Relaxed structures from a DFT study of an adatom of Co on free-standing monolayer 2H-MoTe2

They can include metastable forms and reference structures, such as a clean host or a free molecule. Learned potentials proposed many of the starting structures, and made any amorphous part.

A slab (CoMo36Te72, charge -2, net moment 1 μB), relaxed in r2SCAN+rVV10:
109
Lattice="21.2375 0 0 -10.6187 18.3922 0 0 0 20" pbc="T T F"
Te 7.065 2.032 8.02
Te 10.633 2.043 8.04
Te -0.035 2.22 7.953
Te 5.3 5.102 8.009
Te 8.853 5.105 8.037
Te 1.763 5.199 7.992
Te -3.542 8.175 8.047
Te -0.013 8.207 8.02
Te 3.537 8.207 8.012
Te 7.086 8.182 8.021
Te 10.624 8.181 8.048
Te -1.767 11.245 8.036
Te 1.769 11.26 8.017
Te 5.305 11.251 8.024
Te -3.526 14.293 8.041
Te 0.013 14.309 8.027
Te -8.77 17.26 8.05
Te -5.275 17.336 8.025
Te -1.752 17.364 8.034
Te 1.793 17.372 8.043
Te 3.46 2.017 8.127
Te 14.199 2.038 8.112
Te -1.782 5.116 8.127
Te 12.401 5.102 8.053
Te 15.938 5.085 8.085
Te 14.16 8.166 8.069
Te -5.303 11.228 8.054
Te 8.855 11.264 8.084
Te 12.381 11.255 8.082
Te -7.047 14.268 8.072
Te 3.556 14.324 8.076
Te 7.07 14.316 8.09
Te 17.735 1.99 8.185
Te 10.599 14.348 8.19
Te 5.371 17.377 8.155
Te 9.035 17.459 8.488
Mo 0.488 0.386 9.807
Mo 8.84 3.049 9.818
Mo 5.316 3.075 9.813
Mo 1.66 3.24 9.832
Mo 7.064 6.134 9.807
Mo 10.624 6.13 9.834
Mo 0.038 6.209 9.841
Mo 3.547 6.169 9.799
Mo -5.293 9.194 9.85
Mo -1.768 9.21 9.834
Mo 1.757 9.227 9.811
Mo 5.307 9.205 9.808
Mo 8.841 9.185 9.837
Mo 3.527 12.248 9.83
Mo -3.523 12.255 9.838
Mo 0.009 12.27 9.823
Mo -1.75 15.313 9.826
Mo 1.753 15.332 9.841
Mo -3.52 18.384 9.821
Mo 0.014 18.388 9.829
Mo 12.383 3.069 9.854
Mo 15.957 3.082 9.922
Mo 14.159 6.118 9.861
Mo 17.668 6.173 9.873
Mo 12.387 9.194 9.854
Mo -7.047 12.231 9.868
Mo 7.028 12.242 9.858
Mo 10.626 12.245 9.902
Mo -8.739 15.244 9.938
Mo -5.264 15.305 9.854
Mo 5.302 15.304 9.915
Mo -7.022 18.268 9.852
Mo 3.516 18.362 9.883
Mo -1.747 3.08 9.95
Mo 8.728 15.19 10.012
Mo 17.618 0.017 10.052
Te 3.477 2.038 11.538
Te 7.06 2.041 11.612
Te 10.6 2.04 11.624
Te 5.298 5.109 11.6
Te 8.831 5.103 11.6
Te 12.374 5.109 11.644
Te -1.764 5.208 11.646
Te 1.809 5.227 11.647
Te 0.01 8.228 11.635
Te 3.539 8.198 11.595
Te 7.062 8.163 11.61
Te 10.609 8.167 11.633
Te 14.161 8.174 11.639
Te -5.276 11.222 11.649
Te -1.753 11.249 11.625
Te 1.761 11.242 11.623
Te 5.272 11.202 11.634
Te 8.825 11.215 11.646
Te -3.499 14.293 11.636
Te -0.003 14.298 11.631
Te 3.49 14.275 11.646
Te -1.76 17.366 11.612
Te 14.141 2.041 11.659
Te 15.922 5.138 11.685
Te -3.529 8.208 11.656
Te 12.405 11.22 11.666
Te -6.975 14.232 11.697
Te 10.649 14.285 11.713
Te 5.189 17.331 11.746
Te -5.24 17.353 11.654
Te 1.732 17.358 11.654
Co 21.058 0.002 11.819
Te 17.71 2.085 11.763
Te 6.962 14.169 11.759
Te -8.642 17.234 11.828
Te 0.052 2.388 11.898
Te 8.479 17.088 12.047

A slab (CoMo36Te72, charge -2, net moment 1 μB), relaxed in r2SCAN+rVV10:
109
Lattice="21.2375 0 0 -10.6187 18.3922 0 0 0 20" pbc="T T F"
Te 7.064 2.039 7.746
Te 10.619 2.039 7.735
Te 17.694 2.09 7.718
Te 5.298 5.099 7.746
Te 8.843 5.105 7.738
Te 12.389 5.109 7.733
Te 15.93 5.122 7.739
Te -3.534 8.183 7.726
Te -0.001 8.173 7.736
Te 3.535 8.175 7.735
Te 7.076 8.177 7.736
Te 10.62 8.174 7.733
Te 14.165 8.177 7.73
Te -5.298 11.238 7.726
Te -1.77 11.239 7.732
Te 1.764 11.237 7.735
Te 5.305 11.244 7.736
Te 12.401 11.233 7.739
Te -3.541 14.304 7.736
Te -0.006 14.301 7.734
Te 3.524 14.296 7.725
Te 10.659 14.277 7.715
Te -1.772 17.366 7.735
Te 1.771 17.363 7.737
Te -0.017 2.017 7.82
Te 3.52 2.032 7.768
Te 14.172 2.049 7.751
Te -1.768 5.115 7.756
Te 1.761 5.102 7.752
Te 8.861 11.249 7.752
Te -7.072 14.302 7.756
Te 7.08 14.314 7.767
Te -8.881 17.367 7.82
Te -5.32 17.366 7.752
Te 5.316 17.366 7.765
Te 8.838 17.362 7.883
Mo 14.139 -0.001 9.533
Mo 5.3 3.06 9.548
Mo 8.847 3.059 9.528
Mo 12.384 3.07 9.527
Mo 15.945 3.094 9.544
Mo 0.003 6.148 9.544
Mo 3.536 6.142 9.534
Mo 7.073 6.132 9.528
Mo 10.619 6.13 9.525
Mo 14.156 6.141 9.526
Mo -3.546 6.163 9.531
Mo -5.299 9.201 9.523
Mo -1.77 9.2 9.527
Mo 1.763 9.197 9.528
Mo 5.303 9.197 9.526
Mo 8.852 9.19 9.527
Mo 12.397 9.187 9.526
Mo -7.053 12.238 9.53
Mo 7.068 12.245 9.532
Mo -3.536 12.259 9.527
Mo -0.007 12.258 9.527
Mo 3.522 12.264 9.529
Mo 10.653 12.263 9.544
Mo -5.293 15.32 9.544
Mo -1.772 15.32 9.528
Mo 1.763 15.309 9.529
Mo 5.252 15.296 9.546
Mo -3.532 18.383 9.534
Mo -0.003 18.386 9.526
Mo 0.023 0.014 9.627
Mo 3.564 0.003 9.565
Mo 17.612 0.145 9.564
Mo 1.786 3.085 9.565
Mo 19.41 3.091 9.561
Mo 8.938 15.177 9.564
Mo 12.381 15.261 9.56
Te 7.081 2.038 11.325
Te 10.62 2.039 11.317
Te 14.158 2.05 11.316
Te -1.786 5.15 11.332
Te 1.778 5.138 11.34
Te 5.306 5.113 11.325
Te 8.846 5.107 11.315
Te 12.388 5.111 11.317
Te 15.923 5.136 11.326
Te -3.539 8.192 11.326
Te -0.002 8.189 11.33
Te 3.538 8.185 11.323
Te 7.076 8.178 11.317
Te 10.621 8.172 11.317
Te 14.166 8.178 11.318
Te -5.293 11.23 11.327
Te -1.769 11.24 11.322
Te 1.762 11.238 11.321
Te 5.299 11.238 11.321
Te 8.855 11.237 11.315
Te 12.41 11.22 11.325
Te -7.052 14.269 11.331
Te -3.528 14.295 11.329
Te -0.006 14.299 11.321
Te 3.51 14.288 11.344
Te 7.058 14.281 11.327
Te -5.281 17.362 11.34
Te -1.762 17.364 11.322
Te 1.763 17.362 11.32
Te 5.277 17.363 11.329
Te 3.535 2.041 11.359
Te 17.676 2.103 11.402
Te -0.019 2.17 11.435
Te 10.661 14.254 11.405
Te -8.75 17.289 11.434
Te 8.71 17.289 11.367
Co 10.592 18.377 12.285

A slab (CoMo36Te72, charge -2, net moment 3 μB), relaxed in r2SCAN+rVV10:
109
Lattice="21.2375 0 0 -10.6187 18.3922 0 0 0 20" pbc="T T F"
Te 7.071 2.044 7.749
Te 10.624 2.043 7.735
Te 5.307 5.101 7.749
Te 8.854 5.111 7.739
Te 12.399 5.105 7.736
Te 15.941 5.097 7.749
Te -3.536 8.179 7.733
Te 0.001 8.181 7.737
Te 3.537 8.182 7.73
Te 7.082 8.179 7.735
Te 10.621 8.185 7.736
Te 14.16 8.175 7.738
Te -5.303 11.24 7.732
Te -1.766 11.242 7.73
Te 1.765 11.241 7.724
Te 5.301 11.237 7.73
Te 12.386 11.257 7.75
Te -3.534 14.303 7.738
Te -0.002 14.301 7.724
Te 7.048 14.3 7.724
Te 5.288 17.346 7.723
Te -1.765 17.364 7.731
Te 1.763 17.364 7.73
Te 3.526 2.036 7.798
Te 14.183 2.028 7.765
Te 17.738 2.029 7.812
Te 0.006 2.066 7.815
Te -1.764 5.128 7.755
Te 1.768 5.115 7.772
Te 8.848 11.268 7.765
Te -7.06 14.301 7.756
Te 3.538 14.304 7.759
Te 10.626 14.347 7.811
Te -8.828 17.365 7.817
Te -5.306 17.366 7.772
Te 8.932 17.42 7.995
Mo 8.854 3.064 9.529
Mo 12.39 3.062 9.53
Mo 7.082 6.135 9.528
Mo 10.629 6.137 9.525
Mo 14.163 6.13 9.529
Mo -3.539 6.157 9.539
Mo 3.554 6.162 9.535
Mo -5.301 9.201 9.524
Mo -1.768 9.206 9.526
Mo 1.768 9.211 9.526
Mo 5.305 9.198 9.524
Mo 8.848 9.199 9.53
Mo 12.39 9.2 9.529
Mo -7.056 12.249 9.539
Mo 3.525 12.241 9.527
Mo -3.53 12.258 9.527
Mo 0.004 12.264 9.522
Mo 7.033 12.269 9.541
Mo -1.758 15.317 9.526
Mo 1.745 15.325 9.528
Mo 3.523 18.348 9.541
Mo -3.506 18.389 9.535
Mo -0.001 18.387 9.524
Mo -1.749 3.149 9.596
Mo 1.778 3.1 9.59
Mo 5.316 3.068 9.558
Mo 15.939 3.075 9.559
Mo -0.01 6.167 9.552
Mo 10.632 12.266 9.56
Mo 8.751 15.188 9.594
Mo -8.769 15.301 9.597
Mo -5.284 15.301 9.553
Mo 5.307 15.326 9.557
Mo -7.046 18.382 9.59
Mo 6.908 18.376 9.595
Mo 0.228 0.135 9.679
Te 7.095 2.042 11.33
Te 10.623 2.04 11.318
Te 14.157 2.028 11.32
Te 5.316 5.123 11.329
Te 8.857 5.113 11.314
Te 12.394 5.108 11.319
Te 15.929 5.121 11.334
Te 1.793 5.172 11.341
Te -3.54 8.197 11.325
Te 0.002 8.207 11.331
Te 3.54 8.196 11.324
Te 7.079 8.179 11.318
Te 10.621 8.179 11.319
Te 14.162 8.176 11.315
Te -5.29 11.228 11.325
Te -1.763 11.244 11.319
Te 1.76 11.242 11.325
Te 5.287 11.224 11.329
Te 8.835 11.245 11.32
Te 12.399 11.234 11.334
Te -3.511 14.291 11.331
Te -0.003 14.296 11.325
Te 3.513 14.289 11.315
Te -5.244 17.359 11.341
Te -1.751 17.36 11.324
Te 1.744 17.358 11.329
Te 17.706 2.048 11.357
Te 3.553 2.052 11.369
Te -1.785 5.192 11.366
Te 7.004 14.248 11.403
Te -7.016 14.25 11.366
Te 10.626 14.309 11.358
Te 5.221 17.334 11.404
Te 8.717 17.295 11.386
Te 0.001 2.27 11.499
Te -8.655 17.259 11.498
Co 0.031 0.021 12.277

A slab (CoMo36Te72, charge -2, net moment 1 μB), relaxed in r2SCAN+rVV10:
109
Lattice="21.2375 0 0 -10.6187 18.3922 0 0 0 20" pbc="T T F"
Te 3.586 2.026 7.713
Te 7.091 2.036 7.741
Te 10.619 2.036 7.731
Te 14.147 2.036 7.741
Te 17.648 2.023 7.707
Te 8.851 5.109 7.735
Te 12.388 5.109 7.733
Te -3.533 8.176 7.735
Te 0.002 8.195 7.722
Te 3.534 8.178 7.739
Te 7.077 8.178 7.737
Te 10.619 8.183 7.738
Te 14.162 8.177 7.738
Te -5.306 11.245 7.734
Te -1.769 11.245 7.737
Te 1.77 11.247 7.734
Te 5.307 11.245 7.735
Te 8.853 11.257 7.749
Te 12.386 11.257 7.748
Te -3.54 14.308 7.737
Te 0 14.305 7.732
Te 3.54 14.308 7.738
Te -1.764 17.362 7.728
Te 1.765 17.362 7.726
Te -1.76 5.103 7.775
Te 1.769 5.106 7.768
Te 5.311 5.095 7.752
Te 15.929 5.095 7.751
Te -7.081 14.319 7.754
Te 7.082 14.318 7.753
Te 10.619 14.331 7.769
Te -8.866 17.405 7.826
Te -5.307 17.368 7.759
Te 5.307 17.366 7.758
Te 8.866 17.405 7.827
Te 0.001 2.075 7.879
Mo 5.326 3.036 9.546
Mo 15.914 3.036 9.545
Mo 8.862 3.063 9.527
Mo 12.376 3.064 9.527
Mo 3.554 6.149 9.535
Mo 7.088 6.133 9.529
Mo 10.62 6.134 9.526
Mo 14.152 6.13 9.528
Mo -3.552 6.152 9.533
Mo 0.01 6.205 9.547
Mo -5.303 9.204 9.526
Mo -1.759 9.207 9.529
Mo 1.758 9.213 9.53
Mo 5.307 9.204 9.527
Mo 8.847 9.201 9.529
Mo 12.391 9.202 9.529
Mo -7.065 12.261 9.535
Mo -3.536 12.267 9.529
Mo 0.002 12.269 9.527
Mo 3.535 12.266 9.529
Mo 7.066 12.262 9.535
Mo -5.295 15.316 9.546
Mo -1.765 15.324 9.528
Mo 1.765 15.326 9.528
Mo 5.297 15.315 9.546
Mo -3.508 18.382 9.532
Mo 0.001 18.381 9.524
Mo 3.509 18.381 9.531
Mo 0 0.002 9.628
Mo 3.591 0.047 9.561
Mo 17.644 0.048 9.561
Mo 1.949 3.064 9.565
Mo 19.282 3.051 9.563
Mo 10.62 12.276 9.55
Mo 8.841 15.301 9.569
Mo 12.396 15.301 9.569
Te 7.107 2.035 11.327
Te 10.619 2.035 11.319
Te 14.131 2.035 11.325
Te -1.779 5.138 11.32
Te 1.786 5.141 11.329
Te 5.319 5.107 11.319
Te 8.854 5.109 11.318
Te 12.386 5.109 11.319
Te 15.922 5.107 11.318
Te -3.537 8.184 11.323
Te 0.001 8.212 11.348
Te 3.538 8.186 11.321
Te 7.076 8.177 11.318
Te 10.62 8.179 11.317
Te 14.164 8.176 11.316
Te -5.299 11.237 11.324
Te -1.767 11.247 11.32
Te 1.768 11.249 11.323
Te 5.3 11.238 11.325
Te 8.844 11.243 11.326
Te 12.395 11.242 11.326
Te -7.056 14.285 11.343
Te -3.525 14.3 11.331
Te 0 14.305 11.323
Te 3.525 14.301 11.33
Te 7.057 14.285 11.344
Te -5.269 17.367 11.332
Te -1.755 17.361 11.327
Te 1.756 17.361 11.328
Te 5.269 17.366 11.332
Te 3.606 2.034 11.411
Te 17.628 2.031 11.414
Te -0.001 2.21 11.353
Te 10.619 14.31 11.364
Te -8.733 17.326 11.442
Te 8.734 17.327 11.441
Co 0 0.044 12.293

A slab (CoMo36Te72, charge -2, net moment 5 μB), relaxed in r2SCAN+rVV10:
109
Lattice="21.2375 0 0 -10.6187 18.3922 0 0 0 20" pbc="T T F"
Te 3.521 2.033 7.624
Te 7.07 2.043 7.585
Te 10.621 2.043 7.572
Te 14.173 2.053 7.587
Te 17.694 2.1 7.56
Te -1.77 5.104 7.607
Te 1.765 5.085 7.607
Te 5.305 5.102 7.585
Te 8.847 5.108 7.569
Te 12.389 5.11 7.566
Te 15.926 5.124 7.577
Te -3.534 8.181 7.564
Te 0.002 8.165 7.581
Te 3.539 8.17 7.572
Te 7.08 8.177 7.572
Te 10.62 8.174 7.566
Te 14.164 8.178 7.566
Te -5.301 11.241 7.564
Te -1.769 11.24 7.573
Te 1.769 11.236 7.575
Te 5.31 11.246 7.578
Te 8.864 11.247 7.588
Te 12.4 11.231 7.577
Te -7.084 14.307 7.607
Te -3.547 14.312 7.581
Te -0.003 14.307 7.576
Te 3.528 14.298 7.561
Te 7.087 14.317 7.621
Te 10.664 14.274 7.559
Te -5.332 17.378 7.607
Te -1.774 17.372 7.572
Te 1.776 17.368 7.578
Te 5.325 17.371 7.623
Te -0.02 1.997 7.684
Te -8.9 17.376 7.684
Te 8.827 17.357 7.748
Mo 3.546 0.01 9.424
Mo 7.089 0.001 9.375
Mo 14.141 0.012 9.375
Mo 17.615 0.179 9.42
Mo 1.782 3.066 9.424
Mo 5.313 3.067 9.388
Mo 8.851 3.068 9.363
Mo 12.389 3.074 9.362
Mo 15.941 3.098 9.385
Mo 19.409 3.079 9.418
Mo 0.001 6.134 9.388
Mo 3.545 6.139 9.375
Mo 7.083 6.131 9.363
Mo 10.619 6.131 9.357
Mo 14.151 6.141 9.36
Mo -3.553 6.16 9.371
Mo -5.3 9.201 9.358
Mo -1.772 9.196 9.364
Mo 1.773 9.193 9.366
Mo 5.306 9.194 9.362
Mo 8.856 9.191 9.362
Mo 12.394 9.185 9.36
Mo -7.061 12.235 9.371
Mo 7.08 12.241 9.375
Mo -3.54 12.26 9.364
Mo -0.001 12.261 9.363
Mo 3.527 12.27 9.367
Mo 10.653 12.257 9.385
Mo 8.959 15.164 9.42
Mo -5.306 15.326 9.388
Mo -1.771 15.332 9.366
Mo 1.772 15.312 9.367
Mo 5.248 15.289 9.392
Mo 12.37 15.268 9.418
Mo -0.003 18.39 9.362
Mo 0.011 0.007 9.524
Te 7.093 2.046 11.164
Te 10.623 2.044 11.15
Te 3.558 2.054 11.214
Te 14.152 2.058 11.159
Te 1.784 5.141 11.184
Te 5.319 5.12 11.164
Te 8.853 5.111 11.152
Te 12.385 5.114 11.151
Te 15.913 5.143 11.164
Te -1.792 5.155 11.176
Te -3.541 8.193 11.162
Te 0 8.188 11.164
Te 3.544 8.183 11.161
Te 7.082 8.177 11.151
Te 10.622 8.169 11.151
Te 14.164 8.178 11.15
Te -5.293 11.229 11.162
Te -1.768 11.241 11.153
Te 1.765 11.236 11.155
Te 5.302 11.235 11.156
Te 8.858 11.227 11.158
Te 12.41 11.209 11.164
Te -7.051 14.262 11.175
Te -3.528 14.299 11.164
Te -0.005 14.303 11.154
Te 3.506 14.285 11.19
Te 7.055 14.272 11.169
Te 8.694 17.28 11.177
Te -5.275 17.367 11.183
Te -1.76 17.37 11.161
Te 1.762 17.367 11.156
Te 5.27 17.365 11.168
Te 17.657 2.124 11.268
Te -0.025 2.172 11.275
Te 10.667 14.23 11.267
Te -8.751 17.284 11.274
Co 10.561 18.358 12.441

A slab (CoMo36Te72, charge -2, net moment 3 μB), relaxed in r2SCAN+rVV10:
109
Lattice="21.2375 0 0 -10.6187 18.3922 0 0 0 20" pbc="T T F"
Te 3.528 2.035 7.734
Te 7.065 2.043 7.718
Te 10.613 2.043 7.7
Te 14.161 2.046 7.723
Te 17.693 2.048 7.728
Te -1.775 5.099 7.738
Te 1.761 5.095 7.738
Te 5.301 5.095 7.721
Te 8.841 5.106 7.706
Te 12.384 5.107 7.704
Te 15.923 5.104 7.721
Te -3.543 8.175 7.705
Te -0.005 8.166 7.709
Te 3.534 8.172 7.706
Te 7.075 8.171 7.699
Te 10.614 8.174 7.705
Te 14.153 8.173 7.7
Te -5.311 11.238 7.705
Te -1.774 11.238 7.707
Te 1.767 11.237 7.706
Te 5.306 11.239 7.708
Te 8.854 11.245 7.724
Te 12.382 11.241 7.718
Te -7.09 14.308 7.739
Te -3.549 14.306 7.707
Te -0.004 14.304 7.706
Te 3.543 14.308 7.711
Te 7.084 14.312 7.735
Te 10.621 14.304 7.729
Te -5.325 17.37 7.74
Te -1.774 17.367 7.705
Te 1.766 17.368 7.707
Te 5.315 17.374 7.736
Te -0.011 2.016 7.824
Te -8.872 17.375 7.807
Te 8.876 17.389 7.859
Mo 3.555 0.027 9.549
Mo 7.092 -0.001 9.503
Mo 10.613 0.005 9.493
Mo 1.811 3.068 9.548
Mo 5.295 3.053 9.522
Mo 8.85 3.06 9.496
Mo 12.372 3.065 9.497
Mo 15.934 3.065 9.523
Mo -0.009 6.144 9.52
Mo 3.542 6.141 9.504
Mo 7.075 6.136 9.496
Mo 10.614 6.129 9.492
Mo 14.147 6.139 9.497
Mo 17.686 6.147 9.506
Mo -1.768 9.193 9.497
Mo 1.759 9.194 9.497
Mo 5.311 9.189 9.493
Mo 8.839 9.186 9.497
Mo 12.389 9.187 9.496
Mo 15.92 9.193 9.493
Mo 14.165 12.243 9.504
Mo -3.542 12.266 9.497
Mo -0.002 12.26 9.494
Mo 3.531 12.265 9.497
Mo 7.068 12.251 9.505
Mo 10.625 12.27 9.523
Mo -5.299 15.314 9.52
Mo -1.778 15.32 9.497
Mo 1.768 15.319 9.497
Mo 5.294 15.321 9.521
Mo 3.522 18.389 9.506
Mo 0.05 0.009 9.639
Mo 17.638 0.063 9.553
Mo 19.404 3.075 9.553
Mo 8.872 15.249 9.551
Mo 12.368 15.283 9.551
Te 7.087 2.042 11.294
Te 10.612 2.041 11.289
Te 14.138 2.046 11.291
Te 1.783 5.144 11.307
Te 5.311 5.115 11.292
Te 8.845 5.108 11.282
Te 12.379 5.11 11.284
Te 15.912 5.124 11.294
Te -1.797 5.151 11.311
Te -3.547 8.188 11.29
Te -0.004 8.189 11.299
Te 3.538 8.184 11.288
Te 7.074 8.172 11.29
Te 10.614 8.169 11.284
Te 14.154 8.174 11.289
Te -5.302 11.228 11.29
Te -1.771 11.24 11.284
Te 1.764 11.239 11.285
Te 5.296 11.229 11.287
Te 8.842 11.225 11.291
Te 12.393 11.222 11.295
Te -7.057 14.264 11.308
Te -3.529 14.295 11.301
Te -0.005 14.301 11.285
Te 3.522 14.296 11.298
Te 7.05 14.266 11.314
Te -5.271 17.365 11.305
Te -1.762 17.364 11.288
Te 1.752 17.365 11.288
Te 5.257 17.367 11.315
Te 3.554 2.05 11.353
Te 17.664 2.065 11.362
Te -0.018 2.206 11.409
Te 10.622 14.272 11.359
Te -8.707 17.275 11.426
Te 8.705 17.293 11.383
Co 0.022 0.001 12.301

A slab (CoMo36Te72, charge -2, net moment 3 μB), relaxed in HSE06:
109
Lattice="21.0747 0 0 -10.5374 18.2512 0 0 0 20" pbc="T T F"
Te 10.536 2.023 7.619
Te 1.754 5.131 7.634
Te 5.253 5.059 7.64
Te 8.773 5.06 7.637
Te 12.297 5.06 7.629
Te 15.815 5.063 7.631
Te -3.512 8.123 7.623
Te -0.001 8.137 7.625
Te 3.511 8.129 7.629
Te 7.022 8.107 7.622
Te 10.535 8.112 7.624
Te 14.048 8.106 7.627
Te -5.258 11.145 7.618
Te 5.258 11.149 7.611
Te -1.749 11.158 7.619
Te 1.752 11.16 7.611
Te 12.297 11.161 7.641
Te -6.981 14.172 7.626
Te -3.497 14.183 7.635
Te 0.002 14.188 7.608
Te 3.51 14.192 7.648
Te 6.988 14.181 7.593
Te -5.225 17.2 7.613
Te -1.745 17.226 7.628
Te 1.744 17.228 7.615
Te 5.227 17.204 7.579
Te 3.464 2.006 7.739
Te 7.003 2.012 7.652
Te 14.071 2.009 7.659
Te 17.606 2.024 7.705
Te 0.008 2.122 7.673
Te -1.753 5.116 7.651
Te 8.772 11.168 7.652
Te 10.552 14.211 7.682
Te -8.761 17.221 7.759
Te 8.854 17.288 7.845
Mo 8.786 3.024 9.415
Mo 12.283 3.03 9.413
Mo 5.275 3.056 9.445
Mo 15.813 3.065 9.438
Mo -3.529 6.12 9.423
Mo 3.517 6.125 9.425
Mo 7.013 6.087 9.415
Mo 10.54 6.084 9.409
Mo 14.055 6.078 9.413
Mo 0.003 6.153 9.441
Mo -5.266 9.129 9.408
Mo -1.754 9.145 9.412
Mo 5.272 9.138 9.408
Mo 8.773 9.115 9.411
Mo 12.293 9.119 9.412
Mo 1.749 9.155 9.412
Mo -6.987 12.148 9.422
Mo -3.499 12.15 9.411
Mo 3.503 12.142 9.408
Mo 0.007 12.174 9.406
Mo 6.969 12.173 9.417
Mo 10.545 12.156 9.435
Mo -5.232 15.185 9.439
Mo -1.73 15.192 9.412
Mo 1.728 15.207 9.409
Mo 5.272 15.213 9.428
Mo -3.488 18.212 9.426
Mo 0.007 18.249 9.409
Mo 3.494 18.191 9.419
Mo -1.731 3.156 9.483
Mo 1.725 3.199 9.483
Mo -8.678 15.089 9.475
Mo 8.677 15.052 9.455
Mo -6.864 18.164 9.477
Mo 6.813 18.211 9.455
Mo 0.172 0.233 9.554
Te 8.713 17.204 11.135
Te 3.497 2.022 11.195
Te 7.03 2.011 11.204
Te 10.538 2.02 11.203
Te 14.047 2.006 11.186
Te 17.566 2.029 11.214
Te 5.266 5.083 11.215
Te 8.779 5.064 11.188
Te 12.293 5.062 11.192
Te 15.802 5.083 11.217
Te -1.777 5.181 11.243
Te -3.517 8.141 11.203
Te 3.517 8.149 11.198
Te 7.021 8.112 11.198
Te 10.534 8.109 11.195
Te 14.05 8.108 11.192
Te -0.001 8.168 11.216
Te -5.247 11.133 11.206
Te 5.248 11.142 11.209
Te 8.759 11.15 11.188
Te 12.307 11.14 11.202
Te -1.744 11.161 11.199
Te 1.751 11.165 11.204
Te -3.473 14.168 11.204
Te 0.005 14.184 11.208
Te 3.493 14.182 11.18
Te 10.54 14.171 11.23
Te -1.726 17.22 11.201
Te 1.733 17.222 11.207
Te 1.776 5.199 11.261
Te -6.941 14.122 11.262
Te 6.954 14.144 11.273
Te -8.596 17.122 11.305
Te -5.16 17.184 11.278
Te 5.179 17.191 11.287
Te 0.007 2.312 11.395
Co 0.038 0.033 12.421

A slab (CoMo36Te72, net moment 1 μB), relaxed in r2SCAN+rVV10:
109
Lattice="21.2375 0 0 -10.6187 18.3922 0 0 0 20" pbc="T T F"
Te -1.775 5.206 8.134
Te -8.768 17.318 8.134
Te 5.228 17.323 8.094
Te 3.519 2.03 8.214
Te 7.074 2.044 8.18
Te 10.609 2.047 8.175
Te 14.155 2.042 8.188
Te 1.748 5.098 8.214
Te 5.293 5.1 8.2
Te 8.843 5.11 8.178
Te 12.391 5.107 8.191
Te 15.936 5.115 8.211
Te -3.549 8.199 8.192
Te 0.004 8.188 8.202
Te 3.538 8.17 8.18
Te 7.077 8.168 8.178
Te 10.614 8.172 8.18
Te 14.153 8.178 8.177
Te -5.305 11.242 8.175
Te -1.769 11.247 8.174
Te 1.766 11.24 8.171
Te 5.308 11.23 8.175
Te 8.849 11.243 8.191
Te 12.389 11.233 8.177
Te -7.063 14.285 8.192
Te -3.533 14.302 8.174
Te -0.004 14.303 8.17
Te 3.531 14.29 8.185
Te 7.076 14.303 8.187
Te 10.628 14.309 8.211
Te -5.295 17.367 8.202
Te -1.772 17.367 8.171
Te 1.752 17.371 8.185
Te 17.699 2.055 8.305
Te 8.86 17.366 8.306
Te -0.049 2.015 8.379
Mo 7.1 0.004 9.978
Mo 10.6 0.005 9.971
Mo 5.311 3.044 9.989
Mo 1.809 3.088 10.037
Mo 8.843 3.068 9.974
Mo 12.377 3.051 9.979
Mo 15.869 3.081 10.009
Mo 3.522 6.143 9.989
Mo 7.077 6.13 9.976
Mo 10.611 6.129 9.974
Mo -3.514 6.171 10.002
Mo -0.026 6.151 10.008
Mo 14.157 6.151 9.984
Mo -1.775 9.223 9.982
Mo 1.784 9.213 9.978
Mo 5.309 9.19 9.973
Mo 8.843 9.19 9.974
Mo 12.385 9.194 9.975
Mo 15.913 9.211 9.978
Mo 3.534 12.243 9.971
Mo 14.164 12.24 9.978
Mo -3.534 12.265 9.973
Mo 0 12.265 9.97
Mo 7.06 12.259 9.979
Mo 10.636 12.25 9.984
Mo -8.801 15.329 10.001
Mo -5.289 15.309 9.982
Mo -1.767 15.325 9.97
Mo 1.755 15.319 9.969
Mo 5.292 15.337 9.979
Mo 8.833 15.268 10.009
Mo 6.849 18.259 9.988
Mo -7.075 18.359 10.008
Mo 3.54 18.372 9.979
Mo -1.804 3.37 10.063
Mo -10.372 18.211 10.064
Co 19.456 1.015 10.432
Te 3.567 2.026 11.806
Te 7.09 2.042 11.779
Te 10.604 2.043 11.772
Te 14.124 2.027 11.788
Te 17.647 2.111 11.834
Te 1.768 5.141 11.805
Te 5.306 5.107 11.769
Te 8.845 5.109 11.771
Te 12.381 5.108 11.766
Te 15.919 5.142 11.783
Te -3.554 8.223 11.781
Te 0.009 8.219 11.776
Te 3.544 8.184 11.779
Te 7.077 8.171 11.771
Te 10.613 8.171 11.768
Te 14.149 8.186 11.778
Te -5.301 11.244 11.775
Te 1.767 11.248 11.774
Te 5.301 11.228 11.772
Te 8.844 11.234 11.766
Te 12.394 11.225 11.778
Te -1.766 11.258 11.775
Te -7.044 14.268 11.78
Te -3.522 14.299 11.775
Te -0.003 14.303 11.769
Te 3.523 14.286 11.759
Te 7.048 14.284 11.788
Te 10.643 14.281 11.782
Te 8.881 17.293 11.834
Te -5.267 17.356 11.776
Te -1.764 17.363 11.774
Te 1.745 17.365 11.759
Te 0.044 2.07 11.852
Te -1.778 5.278 11.906
Te -8.706 17.279 11.906
Te 5.214 17.315 11.859
